Relaxed surfaces of SnMg6O3 (P-3m1)

Miller indices refer to the conventional cell with roughly a = 3.1 Å, c = 17.1 Å. A slab's termination, or an adsorbate's site, needn't be the most stable one. Unless it was free, the lattice is the bulk crystal's, which may come from another functional.

A (0001) slab (6 Mg, 3 O and 1 Sn atoms), relaxed in r2SCAN with the first 5 atoms held:
10
Lattice="3.0768 0 0 -1.5384 2.6646 0 0 0 29.3803" pbc="T T F"
Mg 0 0 12.365
O 0 1.776 13.605
Mg 1.538 0.888 14.801
O 0 0 16.001
Mg 0 1.776 17.201
Sn 0 0 7.324
Mg 0 1.776 9.838
O 1.538 0.888 18.394
Mg 0 0 19.641
Mg 1.538 0.888 22.3

A (01-14) slab (30 Mg, 15 O and 5 Sn atoms), relaxed in r2SCAN:
50
Lattice="3.0768 0 0 0 20.6463 0 0 0 24.6342" pbc="T T F"
Mg 1.538 2.612 6.993
Sn 0 20.297 7.208
Mg 1.538 5.878 7.578
O 0 7.314 7.886
Mg 1.538 17.634 7.882
Mg 1.538 8.769 8.017
O 0 10.219 8.074
Mg 1.538 14.524 8.096
Mg 1.538 11.652 8.151
O 0 13.127 8.153
Mg 0 3.904 9.519
Sn 1.538 1.16 9.707
Mg 0 7.12 9.968
O 1.538 8.647 10.107
Mg 0 10.131 10.168
O 1.538 11.618 10.224
Mg 0 13.107 10.239
Mg 0 16.1 10.232
Mg 0 19.208 10.205
O 1.538 14.603 10.253
Mg 1.538 5.396 12.028
Mg 1.538 8.555 12.21
Sn 0 2.751 12.317
O 0 10.074 12.266
Mg 1.538 11.574 12.295
O 0 13.074 12.317
Mg 1.538 14.575 12.339
O 0 16.075 12.368
Mg 1.538 17.594 12.424
Mg 1.538 0.106 12.606
Mg 0 6.941 14.429
Mg 0 10.048 14.403
O 1.538 11.546 14.381
Mg 0 13.042 14.395
O 1.538 14.53 14.41
Mg 0 16.018 14.467
O 1.538 17.501 14.527
Mg 0 19.028 14.666
Sn 1.538 4.343 14.927
Mg 0 1.599 15.115
Mg 1.538 11.625 16.539
O 0 13.022 16.481
Mg 1.538 14.496 16.483
O 0 15.929 16.56
Mg 1.538 17.38 16.618
O 0 18.834 16.748
Mg 1.538 8.515 16.752
Mg 1.538 20.27 17.056
Sn 0 5.851 17.427
Mg 1.538 2.891 17.641

A (01-13) slab (30 Mg, 15 O and 5 Sn atoms), relaxed in r2SCAN with the first 19 atoms held:
50
Lattice="3.0768 0 0 -1.5384 19.4053 0 0 0 26.4469" pbc="T T F"
O 1.538 11.349 11.073
Mg 0 12.808 11.388
O 1.538 14.264 11.704
Mg 1.538 4.95 12.016
Mg 0 15.76 12.003
Sn 0 2.195 12.287
Mg 1.538 8.036 12.571
Mg 0 18.846 12.558
O 0 9.532 12.869
Mg 1.538 10.988 13.186
O 0 12.447 13.501
Mg 1.538 13.906 13.816
O 0 15.362 14.132
Mg 0 6.048 14.444
Mg 1.538 16.858 14.431
Sn 1.538 3.293 14.715
Mg 0 0.538 14.986
Mg 0 9.133 14.999
O 1.538 10.629 15.297
Sn 1.538 19.353 6.881
Mg 1.538 2.731 6.997
Mg 0 16.705 7.427
Mg 1.538 6.003 7.736
O 0 7.415 8.159
Mg 1.538 8.863 8.479
O 0 10.29 8.748
Mg 1.538 11.725 9.054
O 0 13.166 9.342
Mg 1.538 14.562 9.435
Mg 0 3.754 9.533
Sn 1.538 0.933 9.566
Mg 1.538 17.698 10.008
Mg 0 6.955 10.188
O 1.538 8.434 10.53
Mg 0 9.912 10.801
Mg 0 12.068 15.558
O 1.538 13.519 15.85
Mg 0 14.97 16.16
O 1.538 16.427 16.449
Mg 0 17.924 16.781
Mg 1.538 7.228 17.085
Mg 1.538 10.319 17.41
Sn 0 4.649 17.477
Mg 1.538 1.867 17.589
O 0 11.69 17.627
Mg 1.538 13.149 17.887
O 0 14.559 18.206
Mg 1.538 16.001 18.48
O 0 17.432 18.797
Mg 1.538 18.851 19.203

A (01-15) slab (60 Mg, 30 O and 10 Sn atoms), relaxed in r2SCAN with the first 26 atoms held:
100
Lattice="6.1537 0 0 -1.5384 22.1398 0 0 0 24.9607" pbc="T T F"
Mg 1.538 5.836 10.548
Mg 4.615 5.836 10.548
Sn 0 3.207 11.416
Sn 3.077 3.207 11.416
Mg 1.538 0.578 12.285
Mg 4.615 0.578 12.285
Mg 0 19.587 12.42
Mg 3.077 19.587 12.42
Mg 0 10.571 12.541
Mg 3.077 10.571 12.541
O 1.538 12.096 12.504
O 4.615 12.096 12.504
Mg 0 13.586 12.493
Mg 3.077 13.586 12.493
O 1.538 15.079 12.48
O 4.615 15.079 12.48
Mg 0 16.571 12.468
Mg 3.077 16.571 12.468
O 1.538 18.061 12.457
O 4.615 18.061 12.457
Mg 0 7.439 12.676
Mg 3.077 7.439 12.676
Sn 1.538 4.81 13.544
Sn 4.615 4.81 13.544
Mg 0 2.182 14.413
Mg 3.077 2.182 14.413
Sn 4.535 21.618 6.887
Mg -0.04 19.329 7.873
Mg 3.058 19.291 7.865
Mg -0.012 16.291 8.205
Mg 3.092 16.284 8.207
Mg 0 7.56 8.281
Mg 3.078 7.562 8.279
O 1.539 14.917 8.309
O 4.617 14.895 8.313
Mg -0.01 4.031 8.435
Mg 3.069 4.085 8.4
O 1.538 9.047 8.374
O 4.617 9.045 8.376
Mg 0 10.511 8.385
Mg 3.078 10.511 8.385
O 1.539 11.987 8.353
O 4.616 11.981 8.354
Mg 0 13.427 8.364
Mg 3.077 13.425 8.365
Sn 1.51 1.303 8.844
Sn 4.594 1.309 8.818
Mg 4.593 21.039 10
Mg 1.527 21.071 10.023
Mg 1.535 17.986 10.293
Mg 4.612 17.961 10.295
Mg 1.539 12.03 10.437
Mg 4.616 12.027 10.437
O 0.001 13.518 10.431
O 3.077 13.518 10.43
Mg 1.539 15.005 10.398
Mg 4.616 14.997 10.401
O 0.006 16.488 10.367
O 3.071 16.486 10.371
Mg 1.541 9.013 10.457
Mg 4.614 9.013 10.463
O 0.001 10.542 10.468
O 3.077 10.544 10.467
O -0.001 16.639 14.53
O 3.077 16.639 14.53
Mg 1.538 18.13 14.524
Mg 4.615 18.127 14.524
O -0.001 19.616 14.493
O 3.077 19.614 14.494
Mg 1.54 21.144 14.498
Mg 4.613 21.144 14.504
O -0.006 13.669 14.593
O 3.082 13.671 14.59
Mg 1.538 15.161 14.56
Mg 4.615 15.152 14.563
Mg 1.541 12.196 14.666
Mg 4.618 12.171 14.668
Mg 4.627 9.086 14.938
Mg 1.561 9.118 14.96
Sn 0.028 6.714 16.117
Sn 3.098 6.708 16.143
Mg 1.548 3.986 16.526
Mg 4.623 3.932 16.561
O 1.537 15.262 16.647
Mg 0 16.731 16.596
Mg 3.076 16.732 16.596
O 1.538 18.176 16.607
O 4.615 18.171 16.608
Mg 0 19.647 16.575
Mg 3.076 19.646 16.576
O 1.537 21.112 16.585
O 4.615 21.11 16.587
Mg 1.539 0.458 16.68
Mg 4.614 0.455 16.681
O 4.615 15.24 16.652
Mg 0.012 13.866 16.756
Mg 3.062 13.874 16.754
Mg 0.04 10.829 17.088
Mg 3.096 10.866 17.096
Sn 1.619 8.539 18.074

A (0001) slab (24 Mg, 12 O and 4 Sn atoms), relaxed in r2SCAN:
40
Lattice="3.0768 0 0 0 10.6585 0 0 0 32.0023" pbc="T T F"
Sn 0 0.101 7.226
Sn 1.538 7.909 7.258
Mg 0 1.811 9.734
Mg 1.538 4.424 9.716
Mg 0 7.078 9.799
Mg 1.538 9.786 9.791
Mg 0 0.009 12.36
Mg 1.538 2.677 12.359
Mg 0 5.315 12.364
Mg 1.538 7.986 12.366
O 0 1.773 13.601
O 1.538 4.447 13.627
O 0 7.105 13.606
O 1.538 9.767 13.59
Mg 1.538 0.89 14.798
Mg 0 3.556 14.806
Mg 1.538 6.216 14.804
Mg 0 8.879 14.797
O 0 0.001 15.994
O 1.538 2.664 16.008
O 0 5.33 16.012
O 1.538 7.993 15.99
Mg 0 1.775 17.204
Mg 1.538 4.444 17.206
Mg 0 7.107 17.198
Mg 1.538 9.767 17.196
O 1.538 0.891 18.401
O 0 3.556 18.412
O 1.538 6.218 18.397
O 0 8.876 18.376
Mg 1.538 2.656 19.642
Mg 0 5.337 19.636
Mg 1.538 8.009 19.638
Mg 0 10.646 19.643
Mg 0 3.537 22.212
Mg 1.538 6.245 22.204
Mg 1.538 0.853 22.269
Mg 0 8.899 22.287
Sn 0 5.414 24.744
Sn 1.538 2.564 24.777
